Relaxed point defects in AlB2Fe2 (Cmmm)

Each is one defect in a periodic cell, named by the atoms that it adds and removes. Nearby atoms may have rearranged, and its site needn't be the most stable one. Unless it was free, the lattice is the bulk crystal's, which may come from another functional.

One interstitial H atom (Al4B8Fe8H, net moment 12.4 μB), relaxed in r2SCAN with the lattice free:
21
Lattice="-5.8195 0 0.0001 0 -10.9521 0 1.4548 -16.4282 2.8804" pbc="T T T"
B -1.465 -7.734 0.001
Al -4.325 -5.474 0.036
Al -1.511 -5.474 0.036
B -1.465 -3.213 0.001
Fe -0.011 -18.032 1.426
Fe -0.011 -14.82 1.426
Fe -4.373 -12.586 1.439
Fe -1.463 -12.547 1.439
H -4.373 -10.95 1.439
Fe -1.463 -9.353 1.439
Fe -4.373 -9.314 1.439
Fe -2.916 -18.032 1.452
Fe -2.916 -14.82 1.452
Al -1.416 -16.426 2.842
Al 1.398 -16.426 2.842
B -1.461 -25.117 2.877
B 1.444 -25.126 2.879
B -2.916 -24.154 2.879
B -2.916 -19.65 2.879
B -1.461 -18.686 2.877
B 1.444 -18.678 2.879
